Relaxed structures: amorphous SiO2/HfO2 with an oxide layer of 50% Mg and 50% Ta

Each slab has the added oxide between SiO2 below and HfO2 above. Learned potentials melted, quenched and relaxed it. DFT then relaxed only its middle, for up to 12 steps.

A slab (Hf24Mg4O110Si24Ta4), relaxed in r2SCAN:
166
Lattice="10.5 0 0 0 10.5 0 0 0 29" pbc="T T F"
O 1.498 8.148 5.229
O 9.318 9.075 5.331
O 4.139 8.991 5.359
O 3.448 6.298 5.649
O 6.758 9.815 5.599
Si 2.994 7.885 5.832
Si 0.307 8.926 6.02
O 0.81 10.486 6.124
Si 5.265 9.789 6.285
Si 8.231 9.89 6.257
O 5.073 0.924 6.46
O 8.931 0.849 6.649
O 4.364 3.748 6.69
O 0.397 2.699 6.902
Si 3.603 5.219 6.91
Si 0.012 1.104 7.012
Si 4.455 2.186 7.297
O 2.082 4.79 7.34
O 2.825 8.132 7.44
O 10.45 8.149 7.439
O 2.952 1.601 7.495
O 5.263 8.869 7.663
O 8.076 9.159 7.69
Si 1.056 3.74 8.01
O 4.382 6.175 8.018
O 8.307 6.559 8.11
Si 4.171 7.804 8.298
Si 9.045 8.014 8.268
O 0.596 0.721 8.51
O 5.297 2.321 8.695
Si 2.056 1.378 8.828
O 6.665 4.502 8.811
O 10.365 4.466 8.817
O 1.805 2.931 9.216
Si 7.516 5.78 9.342
O 8.213 2.656 9.416
Si 6.575 3.051 9.458
O 9.376 8.321 9.81
Si 9.348 3.774 9.932
O 3.893 7.958 9.85
O 2.718 0.562 10.056
O 6.652 6.792 10.27
O 8.554 5.108 10.395
O 6.172 3.22 10.989
O 0.497 10.141 10.963
Si 9.682 9.226 11.1
O 10.142 3.179 11.218
Si 2.028 10.426 11.396
Si 3.823 7.889 11.457
O 8.399 9.915 11.757
Si 6.513 6.958 11.908
O 5.369 8.231 11.946
O 2.799 9.066 11.86
O 5.13 1.061 11.952
O 3.45 6.404 12.051
Mg 6.384 10.123 12.075
O 0.188 5.489 12.217
Si 5.385 2.589 12.259
O 10.205 8.187 12.287
O 4.146 3.689 12.611
Si 10.373 3.934 12.642
O 5.802 5.667 12.574
O 1.99 0.944 12.656
O 7.755 7.339 12.751
Si 4.289 5.293 12.97
Si 0.241 6.866 13.011
O 1.22 3.467 13.448
O 6.432 2.757 13.52
O 9.1 3.657 13.596
Mg 8.632 8.795 13.56
O 1.609 7.285 13.829
O 6.798 9.777 13.931
Ta 2.084 1.978 14.245
O 9.926 6.7 14.448
O 3.89 1.485 14.472
O 4.016 5.478 14.586
Ta 7.633 3.305 14.834
O 7.202 5.124 14.984
O 0.769 1.045 15.155
O 8.088 1.313 15.231
Si 0.854 6.934 15.27
O 9.13 9.503 15.558
Ta 7.157 10.096 15.67
O 1.677 5.66 15.849
Si 3.299 5.949 15.985
O 2.581 2.821 16.237
O 3.455 7.547 16.249
Hf 4.512 1.794 16.312
O 6.129 3.028 16.254
O 9.166 3.175 16.311
O 6.746 8.338 16.275
Hf 9.757 1.072 16.409
Hf 7.223 6.403 16.43
O 0.816 8.083 16.394
O 5.773 0.297 16.747
O 9.11 6.889 16.747
O 3.198 0.282 17.326
O 3.757 5.121 17.35
Hf 2.526 8.805 17.522
Ta 9.507 8.546 17.567
O 8.304 10.404 17.619
O 0.473 10.077 17.697
O 7.656 5.004 17.884
O 5.808 6.617 17.922
Hf 2.567 3.565 18.142
Mg 6.082 3.678 18.242
Hf 9.261 3.779 18.212
O 0.702 4.5 18.163
Mg 6.085 8.684 18.33
O 10.077 1.907 18.351
O 4.473 2.452 18.352
O 4.226 8.918 18.623
O 7.961 8.089 18.713
O 2.433 7.199 18.864
O 7.648 2.646 18.993
O 10.476 7.75 18.964
Hf 3.975 0.496 19.213
Hf 7.773 0.768 19.429
O 2.213 1.988 19.351
Hf 4.337 6.498 19.398
Hf 0.728 0.633 19.46
Hf 0.854 6.058 19.488
Hf 7.366 6.32 19.567
O 5.98 10.473 19.73
O 2.601 4.892 19.898
O 5.803 4.89 19.888
O 9.351 5.136 19.898
O 2.32 9.962 19.91
O 9.43 10.29 20.023
O 5.869 7.53 20.192
O 0.667 0.835 21.585
O 4.152 0.827 21.579
O 7.672 0.829 21.584
O 0.669 6.084 21.579
O 4.169 6.08 21.583
O 7.651 6.083 21.584
O 0.663 3.561 21.782
O 4.162 3.551 21.766
O 7.657 3.557 21.772
O 0.667 8.807 21.772
O 4.166 8.803 21.774
O 7.669 8.807 21.782
Hf 2.415 4.674 22.063
Hf 5.907 4.676 22.067
Hf 9.41 4.672 22.065
Hf 2.416 9.925 22.065
Hf 5.915 9.918 22.063
Hf 9.419 9.926 22.071
Hf 0.664 2.088 23.168
Hf 4.16 2.087 23.16
Hf 7.66 2.09 23.163
Hf 0.667 7.34 23.162
Hf 4.165 7.336 23.166
Hf 7.664 7.336 23.168
O 2.411 0.796 23.54
O 5.91 0.796 23.527
O 9.417 0.798 23.542
O 2.417 6.047 23.534
O 5.91 6.044 23.545
O 9.412 6.047 23.531
O 2.417 3.239 23.591
O 5.907 3.237 23.591
O 9.406 3.237 23.59
O 2.415 8.489 23.592
O 5.914 8.486 23.594
O 9.42 8.486 23.594

A slab (Hf24Mg4O110Si24Ta4), relaxed in r2SCAN:
166
Lattice="10.5 0 0 0 10.5 0 0 0 29" pbc="T T F"
O 9.98 6.447 5.227
O 8.835 9.25 5.248
O 1.002 4.284 5.573
O 8.344 1.584 5.655
Si 9.176 7.733 5.866
O 4.013 0.08 6.029
O 3.7 4.014 5.991
O 8.813 4.104 5.969
O 5.351 8.254 6.022
O 2.123 1.965 6.094
Si 10.143 5.045 6.068
O 7.734 7.048 6.058
Si 8.335 0.041 6.177
O 6.27 3.27 6.239
Si 2.203 3.553 6.399
Si 7.845 2.907 6.49
O 1.362 9.98 6.453
O 6.756 10.362 6.516
O 5.545 5.747 6.609
Si 5.262 9.753 6.645
Si 2.582 0.539 6.681
Si 6.294 7.138 6.739
Si 5.084 4.227 6.807
O 10.095 8.07 7.162
O 9.394 0.018 7.432
Si 0.196 9.522 7.518
O 10.331 5.324 7.67
O 1.98 3.914 7.987
O 7.871 2.614 8.105
O 4.989 9.603 8.232
O 2.798 0.661 8.281
O 6.611 7.559 8.286
O 4.756 4.007 8.377
Si 0.583 4.335 8.717
O 10.26 2.956 8.889
O 0.914 9.46 8.967
Si 5.882 8.668 9.215
Si 8.765 2.825 9.429
Si 2.038 10.462 9.523
Si 4.57 4.446 9.917
O 8.454 4.244 10.137
O 0.763 5.003 10.184
O 4.917 7.898 10.235
O 6.776 9.671 10.168
O 1.176 1.005 10.373
O 3.599 5.671 10.373
O 6.016 4.811 10.474
O 3.075 9.683 10.455
O 8.613 1.684 10.595
O 3.952 3.229 10.759
O 5.581 1.37 11.26
Si 7.36 4.575 11.289
Si 4.006 8.709 11.302
Si 6.223 10.422 11.502
Si 1.541 1.514 11.843
Si 0.778 4.607 11.774
Si 4.362 2.226 11.945
O 1.066 3.033 11.903
Si 3.366 6.058 11.942
O 3.105 1.252 12.053
O 3.126 7.659 12.12
Si 8.188 1.862 12.165
O 7.293 3.215 12.232
O 7.672 5.867 12.162
O 5.106 9.498 12.233
O 7.48 0.319 12.523
O 2.033 5.351 12.493
O 9.971 4.944 12.627
O 4.623 5.709 12.899
O 0.92 0.646 13.036
O 9.266 1.934 13.32
O 4.523 2.868 13.415
Ta 8.704 5.856 13.825
Mg 8.172 9.576 14.075
O 7.744 7.628 14.183
O 10.188 6.976 14.287
Si 5.115 5.602 14.448
Ta 0.04 1.205 14.632
O 6.639 5.079 14.573
O 3.305 0.812 14.695
O 10.033 9.804 14.7
O 1.293 2.962 14.857
Hf 3.285 2.812 15.031
O 9.049 4.635 15.25
O 4.987 7.095 15.2
O 3.928 4.796 15.296
O 2.095 8.682 15.61
O 9.001 1.514 15.814
Mg 3.089 6.99 15.925
Hf 0.044 8.093 15.864
Mg 0.377 4.48 15.953
Hf 6.878 7.681 16.034
O 7.599 9.647 15.99
O 1.146 0.784 16.242
Ta 2.939 10.297 16.19
Mg 7.395 4.078 16.318
O 1.211 6.343 16.583
O 4.705 10.144 16.731
O 8.829 7.14 16.775
O 3.434 2.025 17.023
O 6.6 5.827 17.062
Ta 8.774 0.259 17.275
O 9.964 9.377 17.433
O 6.335 2.654 17.488
O 0.972 3.756 17.729
O 3.367 7.537 17.848
O 6.251 8.07 17.931
Hf 5.114 1.188 18.11
Hf 1.502 1.784 18.101
O 9.962 1.534 18.241
O 8.411 4.149 18.183
O 2.47 10.383 18.278
Hf 5.066 6.292 18.442
O 7.304 0.185 18.532
Hf 1.735 5.965 18.538
Hf 8.351 6.206 18.521
O 3.5 5.083 18.622
O 10.252 5.548 19.184
Hf 10.015 3.466 19.443
Hf 6.731 3.422 19.465
O 6.531 5.396 19.493
Hf 3.206 8.847 19.49
O 4.869 10.13 19.496
Hf 6.607 9.063 19.612
O 5.097 2.282 19.809
O 1.698 7.489 19.864
O 8.141 7.655 19.899
O 1.238 2.368 19.956
O 4.888 7.627 20.013
O 8.357 2.486 20.079
O 3.113 3.619 21.649
O 10.115 3.621 21.646
O 6.618 3.624 21.651
O 3.128 8.873 21.657
O 6.624 8.875 21.661
O 10.119 8.87 21.658
O 3.119 1.097 21.847
O 10.12 1.096 21.84
O 10.12 6.349 21.845
O 3.119 6.35 21.844
O 6.62 1.101 21.853
O 6.619 6.351 21.851
Hf 1.369 2.215 22.131
Hf 4.869 2.215 22.137
Hf 8.371 2.216 22.134
Hf 1.37 7.466 22.139
Hf 4.871 7.467 22.143
Hf 8.371 7.469 22.144
Hf 3.116 4.88 23.23
Hf 6.618 4.88 23.235
Hf 10.117 4.879 23.229
Hf 3.121 10.132 23.238
Hf 6.621 10.133 23.242
Hf 10.122 10.133 23.236
O 1.366 3.59 23.599
O 4.867 3.59 23.605
O 8.368 3.591 23.603
O 1.373 8.841 23.608
O 4.871 8.843 23.613
O 8.371 8.842 23.616
O 1.368 0.783 23.662
O 4.868 0.783 23.667
O 8.374 0.784 23.664
O 1.368 6.029 23.66
O 4.865 6.029 23.666
O 8.37 6.03 23.664

A slab (Hf24Mg4O110Si24Ta4), relaxed in r2SCAN:
166
Lattice="10.5 0 0 0 10.5 0 0 0 29" pbc="T T F"
O 6.786 10.088 5.304
O 1.712 0.873 5.432
O 9.535 0.22 5.509
O 4.285 0.281 5.497
O 4.627 8.132 5.563
O 4.343 5.45 5.811
O 7.779 2.079 5.863
O 3.583 2.873 5.856
O 2.183 6.984 5.879
Si 5.308 9.598 5.915
Si 8.001 0.454 6.042
Si 3.167 1.306 6.065
Si 0.483 0.132 6.244
O 9.868 6.897 6.188
Si 3.774 6.914 6.275
O 8.024 4.979 6.455
O 0.832 9.074 6.517
Si 4.42 4.039 6.639
Si 0.841 7.464 6.667
Si 7.532 3.424 6.787
O 5.934 3.531 6.845
Si 8.569 6.41 7.078
O 7.524 7.674 7.32
O 5.565 9.463 7.512
O 7.997 10.326 7.571
O 0.487 0.898 7.691
O 3.092 1.121 7.67
O 3.866 6.94 7.919
O 8.294 2.97 8.139
Si 7.041 9.083 8.073
O 3.903 4.361 8.153
O 1.005 6.893 8.19
Si 1.804 0.98 8.635
O 9.058 6.115 8.588
Si 3.947 5.738 9.026
Si 10.354 6.728 9.322
O 2.177 10.085 9.412
O 6.923 8.899 9.637
O 5.389 5.832 9.742
O 1.682 2.135 9.751
Si 7.906 3.015 9.774
O 10.18 8.244 9.896
O 6.908 1.75 10.203
O 2.823 5.665 10.18
O 9.355 2.531 10.399
O 7.249 4.372 10.439
O 0.12 5.852 10.642
O 4.364 9.044 10.715
Si 2.976 9.866 10.812
Si 5.981 8.746 10.944
Si 6.191 5.578 11.2
Si 0.25 8.91 11.233
O 10.12 10.376 11.211
Si 2.052 2.106 11.344
O 3.057 0.824 11.548
Si 9.745 1.444 11.55
O 6.308 7.272 11.524
O 1.846 8.99 11.632
Si 6.879 1.097 11.699
Si 3.031 5.054 11.674
O 2.785 3.461 11.764
O 6.458 10.029 11.832
O 4.633 5.208 12.054
O 0.652 1.974 12.178
Si 0.29 6.125 12.234
O 8.364 1.263 12.36
O 10.45 7.802 12.507
O 1.849 5.78 12.558
O 5.912 1.958 12.672
O 6.97 5.295 12.735
O 9.7 5.264 13.014
Si 8.254 4.893 13.732
Mg 5.362 5.178 13.921
O 8.101 3.341 14.179
O 9.518 10.026 14.153
Ta 0.744 9.101 14.374
Ta 6.144 2.096 14.559
O 1.952 10.423 14.627
O 3.84 5.837 14.749
O 1.879 7.706 14.819
O 4.711 1.007 15.087
O 5.605 3.707 15.132
O 8.148 5.702 15.116
O 7.489 1.254 15.624
Ta 8.917 10.434 15.934
Mg 8.577 3.238 16.146
Ta 2.804 6.487 16.058
O 0.005 8.954 16.095
Hf 3.459 10.331 16.109
O 10.001 1.569 16.177
O 1.422 5.285 16.232
O 4.341 8.615 16.283
O 7.662 8.995 16.266
Mg 8.213 7.122 16.367
O 4.1 6.244 17.549
O 9.783 3.639 17.708
O 7.22 3.687 17.729
O 1.832 10.464 17.654
O 4.435 0.247 17.79
O 6.832 6.933 17.847
O 9.671 6.978 17.766
O 1.796 7.226 17.863
Hf 5.834 8.927 17.87
O 9.603 10.347 17.877
Hf 0.431 1.807 18.039
O 4.627 3.377 18.034
O 6.883 0.126 18.07
O 1.738 3.382 18.071
Hf 0.523 5.211 18.148
Hf 5.671 5.057 18.259
Hf 0.395 8.727 18.262
Mg 5.669 1.724 18.501
O 4.292 8.627 19.236
Hf 3.099 0.027 19.44
Hf 8.37 3.527 19.404
Hf 3.164 6.937 19.43
Hf 8.299 6.981 19.448
Hf 8.265 0.036 19.489
O 9.512 1.787 19.463
Hf 3.204 3.387 19.474
O 9.496 5.271 19.631
O 9.489 8.679 19.708
O 1.662 1.546 19.824
O 4.305 5.236 19.802
O 1.719 5.335 19.805
O 6.96 8.721 19.791
O 4.193 1.662 19.888
O 7.053 1.841 19.943
O 6.957 5.218 19.878
O 1.732 8.801 19.87
O 8.109 3.487 21.548
O 8.108 6.986 21.549
O 8.107 10.485 21.549
O 2.858 3.491 21.552
O 2.859 6.99 21.551
O 2.858 10.488 21.551
O 0.33 3.487 21.747
O 5.581 3.486 21.746
O 0.33 6.989 21.746
O 5.579 6.986 21.744
O 0.33 10.489 21.747
O 5.579 10.487 21.744
Hf 1.442 1.738 22.035
Hf 6.692 1.737 22.031
Hf 1.443 5.24 22.035
Hf 6.694 5.237 22.031
Hf 1.444 8.739 22.034
Hf 6.692 8.737 22.032
Hf 4.107 3.487 23.136
Hf 9.355 3.486 23.135
Hf 4.106 6.986 23.135
Hf 9.355 6.986 23.134
Hf 4.107 10.486 23.136
Hf 9.357 10.486 23.135
O 2.809 1.74 23.509
O 8.058 1.739 23.506
O 2.809 5.243 23.511
O 8.059 5.238 23.507
O 2.81 8.739 23.51
O 8.059 8.737 23.506
O 0.001 1.736 23.559
O 5.251 1.736 23.557
O 0 5.237 23.557
O 5.251 5.236 23.557
O 0.001 8.737 23.559
O 5.252 8.736 23.555

A slab (Hf24Mg4O110Si24Ta4), relaxed in r2SCAN:
166
Lattice="10.5 0 0 0 10.5 0 0 0 29" pbc="T T F"
O 10.209 9.089 5.388
O 7.659 10.104 5.378
O 9.969 1.146 5.476
O 5.818 1.536 5.493
O 5.078 9.391 5.453
O 4.571 6.675 5.569
O 2.568 8.235 5.588
O 1.618 2.688 5.739
O 4.926 4.071 5.94
Si 9.177 10.267 5.909
Si 6.171 0 5.954
O 2.42 5.132 5.98
Si 4.148 8.184 6.043
O 7.561 3.459 6.128
Si 1.2 8.951 6.102
O 1.77 10.483 6.114
Si 0.911 1.338 6.245
Si 6.017 2.934 6.332
Si 4.015 5.354 6.357
Si 1.333 4.062 6.573
O 10.188 4.301 6.58
Si 8.727 3.839 7.217
O 0.701 8.116 7.406
O 9.097 10.41 7.548
O 6.209 0.022 7.584
O 4.386 8.223 7.665
O 0.667 1.459 7.844
O 5.759 2.565 7.903
O 4.184 5.686 7.966
O 1.819 3.884 8.095
O 8.077 5.046 8.078
O 8.884 2.545 8.19
Si 9.695 1.157 8.434
Si 5.887 1.155 8.694
Si 4.749 7.035 8.726
O 6.361 6.863 8.935
Si 0.97 7.788 8.941
O 1.827 6.402 9.043
O 4.385 0.44 9.228
Si 1.508 4.834 9.387
Si 7.299 5.626 9.386
O 1.953 9.205 9.388
O 10.162 7.616 9.817
O 9.851 0.577 9.899
O 6.807 1.205 10.028
O 6.349 4.474 10.02
O 10.488 4.948 9.953
Si 3.064 10.316 10.046
O 4.088 7.194 10.152
O 2.377 4.102 10.53
O 2.402 1.25 10.635
O 8.263 6.077 10.6
O 4.55 2.771 10.789
Si 9.866 6.273 10.753
Si 2.957 2.692 11.153
Si 9.402 0.03 11.321
Si 5.626 3.872 11.304
O 8.329 9.283 11.319
O 3.56 9.46 11.363
Si 7.009 1.358 11.632
Si 4.095 7.932 11.586
O 8.588 1.304 11.975
O 5.662 8.113 12.003
O 6.69 2.886 12.13
O 10.46 6.513 12.188
O 0.165 10.268 12.271
O 5.06 4.905 12.373
O 6.322 0.236 12.602
O 3.176 7.012 12.571
O 2.801 3.074 12.731
Ta 7.126 9.002 12.823
Hf 3.324 4.912 13.355
Mg 1.265 7.243 13.361
Si 10.335 9.939 13.844
O 8.788 9.47 13.887
Mg 7.5 3.301 13.953
O 7.934 5.109 13.968
O 6.834 7.883 14.321
O 0.995 8.925 14.289
O 1.955 5.878 14.578
O 10.455 0.754 14.819
O 6.081 2.187 14.879
O 1.014 3.479 15.161
O 3.844 4.234 15.155
Hf 7.945 6.48 15.199
O 9.815 7.074 15.617
O 2.598 0.828 15.743
Mg 4.138 2.331 15.744
O 8.555 2.845 15.768
Mg 2.062 9.379 15.845
Ta 1.014 1.849 15.94
O 3.536 8.092 15.893
Hf 2.186 4.892 16.253
Ta 7.045 1.848 16.459
O 7.451 0.114 16.797
O 7.957 5.296 16.922
Si 9.671 7.929 16.974
O 8.011 8.099 17.116
O 0.384 9.02 17.115
O 2.581 2.959 17.174
O 5.329 2.18 17.341
O 0.485 4.951 17.43
Hf 9.292 3.712 17.516
O 0.146 2.116 17.624
Ta 4.01 7.802 17.604
O 2.992 6.093 17.89
O 5.589 6.438 17.986
O 5.392 9.195 18.059
O 7.64 2.661 18.218
O 2.809 9.254 18.264
O 9.699 7.122 18.413
Hf 7.49 9.573 18.559
Hf 7.676 6.18 18.718
Hf 2.407 2.502 19.102
O 9.312 9.941 19.056
Hf 0.706 9.49 19.191
Hf 5.764 2.53 19.264
O 9.168 4.825 19.29
Hf 0.494 5.829 19.308
O 4.007 1.242 19.443
O 4.063 3.767 19.376
Hf 4.596 5.703 19.572
O 6.48 4.592 19.72
Hf 4.409 9.792 19.672
O 6.493 0.549 19.756
O 1.525 0.721 19.799
O 4.095 7.684 19.793
O 7.184 7.842 19.793
O 1.565 4.196 19.862
O 1.285 7.667 19.875
O 0.223 2.492 21.466
O 5.474 2.494 21.47
O 0.228 5.995 21.469
O 5.477 5.993 21.469
O 0.226 9.497 21.469
O 5.477 9.496 21.471
O 2.752 2.494 21.668
O 8.002 2.493 21.666
O 2.756 5.992 21.667
O 8.005 5.994 21.664
O 2.755 9.494 21.667
O 8.004 9.494 21.673
Hf 1.641 0.743 21.952
Hf 6.891 0.743 21.956
Hf 1.641 4.244 21.953
Hf 6.891 4.243 21.953
Hf 1.643 7.743 21.953
Hf 6.892 7.743 21.954
Hf 4.227 2.493 23.057
Hf 9.478 2.492 23.053
Hf 4.229 5.992 23.056
Hf 9.478 5.992 23.054
Hf 4.229 9.494 23.056
Hf 9.481 9.492 23.057
O 0.277 0.744 23.426
O 5.525 0.745 23.428
O 0.274 4.243 23.424
O 5.524 4.242 23.426
O 0.276 7.745 23.425
O 5.525 7.742 23.427
O 3.083 0.744 23.479
O 8.335 0.745 23.481
O 3.082 4.244 23.482
O 8.333 4.244 23.477
O 3.085 7.744 23.478
O 8.334 7.741 23.48

A slab (Hf24Mg4O110Si24Ta4), relaxed in r2SCAN:
166
Lattice="10.5 0 0 0 10.5 0 0 0 30" pbc="T T F"
O 7.376 3.233 5.485
O 6.539 0.26 5.893
Si 7.037 1.801 6.27
O 9.09 5.178 6.385
O 6.461 5.6 6.439
Si 7.638 4.477 6.526
O 8.537 1.467 6.798
O 4.227 7.091 6.899
O 10.352 9.984 6.855
O 5.668 2.308 7.01
O 6.605 8.215 6.958
O 0.634 2.072 7.078
O 10.481 7.232 7.113
Si 6.073 9.755 7.11
O 4.453 9.65 7.247
Si 5.798 6.813 7.268
Si 9.944 0.983 7.385
O 2.06 8.692 7.38
O 3.15 3.108 7.475
O 0.946 4.693 7.487
Si 10.15 5.696 7.511
Si 0.469 8.68 7.63
Si 3.575 8.362 7.717
Si 1.544 3.213 7.816
O 7.687 3.846 8.024
Si 4.573 2.698 8.136
O 6.627 10.364 8.525
O 5.784 6.479 8.875
O 9.738 0.863 8.985
O 9.519 5.755 9.004
O 4.537 1.378 9.092
O 5.279 3.87 9.051
O 0.088 8.867 9.212
O 3.736 7.984 9.306
O 1.504 2.949 9.404
Si 6.876 3.673 9.408
Si 5.978 0.838 9.657
O 7.019 2.132 9.847
Si 5.119 7.424 10.024
Si 10.103 10.19 10.017
O 7.437 4.768 10.429
Si 8.785 5.676 10.438
O 6.318 8.369 10.604
O 0.884 0.421 10.727
Si 1.276 2.019 10.755
O 8.549 7.199 10.793
O 8.777 9.784 10.864
O 5.795 0.313 11.131
O 4.537 6.656 11.305
Si 7.806 8.522 11.26
O 0.073 2.69 11.607
O 2.639 2.056 11.672
O 9.596 5.069 11.68
Si 10.115 3.869 12.596
Mg 5.98 1.32 12.69
Si 4.431 6.736 12.889
O 7.85 8.477 12.893
Si 2.721 1.815 13.275
O 3.084 5.939 13.271
O 0.856 4.539 13.36
O 6.576 2.912 13.478
O 5.662 5.894 13.502
O 4.503 8.255 13.521
O 4.018 0.859 13.704
O 1.363 1.091 13.763
O 9.166 3.258 13.764
O 3.043 3.268 13.942
O 6.494 10.338 13.94
Si 2.302 4.717 13.965
O 9.143 0.076 14.11
Si 7.902 9.515 14.124
Si 7.699 3.383 14.469
Ta 4.624 9.781 14.671
O 7.58 4.982 14.963
Si 6.072 5.532 15.002
Ta 0.217 0.466 15.202
O 2.158 5.213 15.502
O 7.956 8.807 15.613
O 0.544 9.289 15.683
O 5.236 4.348 15.798
O 3.267 9.231 15.802
O 7.509 2.603 15.949
O 5.506 6.775 15.943
O 5.698 10.01 16.25
O 1.768 1.311 16.274
O 10.185 3.829 16.511
O 9.544 0.948 16.711
Mg 7.499 0.519 16.823
O 10.229 6.696 16.768
Hf 3.801 5.384 16.929
Ta 0.752 5.271 17.047
Mg 9.665 8.522 17.008
Hf 6.443 8.217 17.133
O 4.592 2.191 17.438
Hf 6.218 3.26 17.469
O 2.472 6.752 17.476
O 2.573 3.95 17.56
Hf 2.611 8.773 17.687
Ta 2.672 1.907 17.758
Hf 9.458 2.589 17.91
O 7.545 6.822 17.908
O 7.72 9.511 18.195
O 4.705 8.33 18.282
O 0.696 9.132 18.334
O 7.51 1.851 18.375
O 4.971 4.796 18.441
O 3.201 0.18 18.451
O 0.866 2.152 18.602
O 7.723 4.267 18.666
O 0.422 4.861 18.88
Hf 7.787 6.184 19.762
O 2.948 2.58 19.864
O 2.614 8.138 19.888
O 9.506 2.594 20.063
O 9.065 7.749 20.053
O 5.636 2.521 20.218
Hf 0.972 3.526 20.203
Hf 7.864 9.279 20.191
Mg 4.16 1.033 20.254
Hf 4.319 4.088 20.256
Hf 4.595 8.479 20.312
Hf 0.905 9.252 20.301
Hf 7.633 3.211 20.396
O 6.39 7.64 20.352
O 5.693 10.17 20.642
O 2.497 4.907 20.798
O 6.162 5.005 20.798
O 9.06 4.996 20.826
O 9.53 10.255 20.762
O 2.35 0.002 20.864
O 0.694 3.768 22.413
O 4.188 3.769 22.412
O 7.691 3.773 22.407
O 0.689 9.02 22.41
O 4.197 9.021 22.408
O 7.688 9.021 22.41
O 0.69 1.044 22.61
O 4.194 1.044 22.604
O 7.692 1.049 22.595
O 0.694 6.294 22.605
O 4.191 6.296 22.602
O 7.691 6.297 22.603
Hf 2.442 5.179 22.898
Hf 5.94 5.181 22.893
Hf 9.441 5.183 22.893
Hf 2.441 10.432 22.893
Hf 5.944 10.429 22.892
Hf 9.439 10.432 22.894
Hf 0.691 2.517 23.997
Hf 4.193 2.514 23.995
Hf 7.691 2.516 23.989
Hf 0.692 7.766 23.993
Hf 4.193 7.765 23.993
Hf 7.69 7.766 23.994
O 2.443 1.366 24.421
O 5.946 1.365 24.418
O 9.437 1.368 24.42
O 2.441 3.807 24.372
O 5.94 3.806 24.363
O 9.44 3.809 24.364
O 2.443 6.618 24.421
O 5.94 6.615 24.42
O 9.441 6.617 24.419
O 2.442 9.059 24.362
O 5.941 9.058 24.369
O 9.436 9.059 24.366
